Relaxed point defects in Zr5Si4 (P41212)

Each is one defect in a periodic cell, named by the atoms that it adds and removes. Nearby atoms may have rearranged, and its site needn't be the most stable one. Unless it was free, the lattice is the bulk crystal's, which may come from another functional.

Pd in place of one Zr atom (PdSi32Zr39), relaxed in r2SCAN:
72
Lattice="7.1405 7.1405 0 -7.1405 7.1405 0 0 0 13.0627" pbc="T T T"
Zr 1.251 8.391 0.001
Zr -3.592 6.083 0.456
Zr 3.573 6.066 0.457
Si 1.455 3.963 0.795
Si 1.424 11.087 0.795
Si -1.476 8.186 0.953
Si 5.582 8.159 1.008
Zr -0.001 6.1 1.601
Zr -3.581 9.69 1.647
Zr 0.032 13.291 1.556
Zr 3.544 9.696 1.659
Si -2.119 4.641 2.32
Si -2.087 11.776 2.302
Si -5.014 7.558 2.421
Si 2.129 7.52 2.463
Zr 0.006 2.508 2.765
Zr -0.015 9.662 2.788
Zr -4.835 4.856 3.245
Zr 2.32 4.826 3.258
Zr -2.516 7.156 3.72
Zr 4.639 7.153 3.727
Si -0.372 4.994 4.067
Si -0.374 12.164 4.05
Si 2.511 9.25 4.208
Si -4.624 9.252 4.186
Zr -2.537 3.58 4.87
Zr -6.103 7.149 4.905
Zr 1.033 7.128 4.92
Zr -2.529 10.727 4.863
Si -1.051 1.472 5.599
Si -1.057 8.605 5.589
Si -3.946 5.715 5.72
Si 3.201 5.713 5.727
Zr 1.063 3.563 6.05
Zr 1.058 10.719 6.05
Zr -1.256 5.882 6.533
Zr 5.893 5.892 6.533
Zr -3.575 8.201 7.015
Zr 3.579 8.197 7.015
Si -1.424 3.193 7.345
Si -1.426 10.341 7.338
Si -5.667 6.089 7.466
Si 1.466 6.082 7.476
Zr -0.011 8.173 8.145
Zr 0.01 1.036 8.161
Zr -3.558 4.602 8.195
Zr 3.588 4.611 8.203
Si 2.113 2.515 8.878
Si 2.111 9.65 8.858
Si -2.144 6.767 8.998
Si 5.024 6.766 9.015
Zr 0.017 4.622 9.345
Zr 0.014 11.779 9.339
Zr -2.283 2.304 9.821
Zr -2.313 9.459 9.807
Zr -4.63 7.144 10.298
Zr 2.522 7.125 10.278
Si 0.42 2.124 10.643
Si 0.381 9.269 10.603
Si -2.497 5.02 10.746
Si 4.636 5.053 10.764
Zr 2.55 3.557 11.418
Zr 2.556 10.685 11.407
Zr -1.039 7.138 11.464
Zr 6.151 7.172 11.51
Si 1.047 5.663 12.112
Si 1.021 12.725 12.059
Si -3.177 8.592 12.27
Si 3.947 8.564 12.271
Zr -1.054 3.545 12.609
Zr -1.074 10.713 12.609
Pd -5.797 8.463 13.059

Pd in place of one Si atom (PdSi31Zr40), relaxed in r2SCAN:
72
Lattice="7.1405 7.1405 0 -7.1405 7.1405 0 0 0 13.0627" pbc="T T T"
Zr -5.879 8.379 0.003
Zr 1.267 8.432 0.006
Zr -3.562 6.085 0.469
Zr 3.64 6.124 0.51
Si 1.389 3.901 0.85
Si 1.434 11.084 0.811
Si -1.446 8.194 0.938
Si 5.674 8.171 0.958
Zr 0.024 6.091 1.609
Zr 0.016 13.24 1.621
Zr -3.576 9.663 1.658
Zr 3.568 9.674 1.671
Si -2.092 4.62 2.309
Si -2.085 11.744 2.325
Si -4.992 7.508 2.461
Si 2.146 7.51 2.463
Zr -0.005 2.487 2.81
Zr -0.001 9.649 2.808
Zr -4.818 4.827 3.268
Zr 2.327 4.828 3.271
Zr 4.644 7.146 3.732
Zr -2.506 7.153 3.733
Si -0.361 4.996 4.076
Si -0.363 12.137 4.081
Si -4.612 9.241 4.213
Si 2.518 9.247 4.219
Zr -2.531 3.579 4.866
Zr -6.099 7.134 4.921
Zr 1.04 7.137 4.922
Zr -2.528 10.722 4.886
Si -1.048 1.467 5.585
Si -1.047 8.613 5.589
Si -3.937 5.715 5.723
Si 3.207 5.719 5.723
Zr 1.069 3.56 6.066
Zr 1.066 10.714 6.069
Zr -1.254 5.89 6.526
Zr -1.247 13.028 6.532
Zr -3.576 8.212 6.994
Zr 3.566 8.209 7.002
Si -1.442 3.194 7.324
Si -1.425 10.345 7.344
Si -5.669 6.097 7.478
Si 1.472 6.095 7.471
Zr -0.005 1.044 8.137
Zr -0.006 8.185 8.144
Zr -3.559 4.617 8.182
Zr 3.582 4.615 8.187
Si 2.097 9.682 8.841
Si 2.104 2.529 8.859
Si -2.143 6.778 8.985
Si 5.009 6.773 8.988
Zr -0.027 4.606 9.26
Zr 0.007 11.793 9.337
Zr -2.314 2.321 9.795
Zr -2.317 9.461 9.805
Zr 2.53 7.185 10.246
Zr -4.636 7.139 10.265
Si 0.364 2.148 10.608
Si 0.384 9.309 10.605
Si -2.508 5.039 10.739
Si 4.624 5.047 10.741
Zr 2.529 3.581 11.429
Zr -1.008 7.159 11.429
Zr 2.543 10.715 11.405
Zr 6.104 7.156 11.454
Pd 1.022 5.614 12.083
Si 1.05 12.818 12.119
Si -3.192 8.571 12.254
Si 3.948 8.58 12.267
Zr -1.116 3.509 12.616
Zr -1.073 10.724 12.612
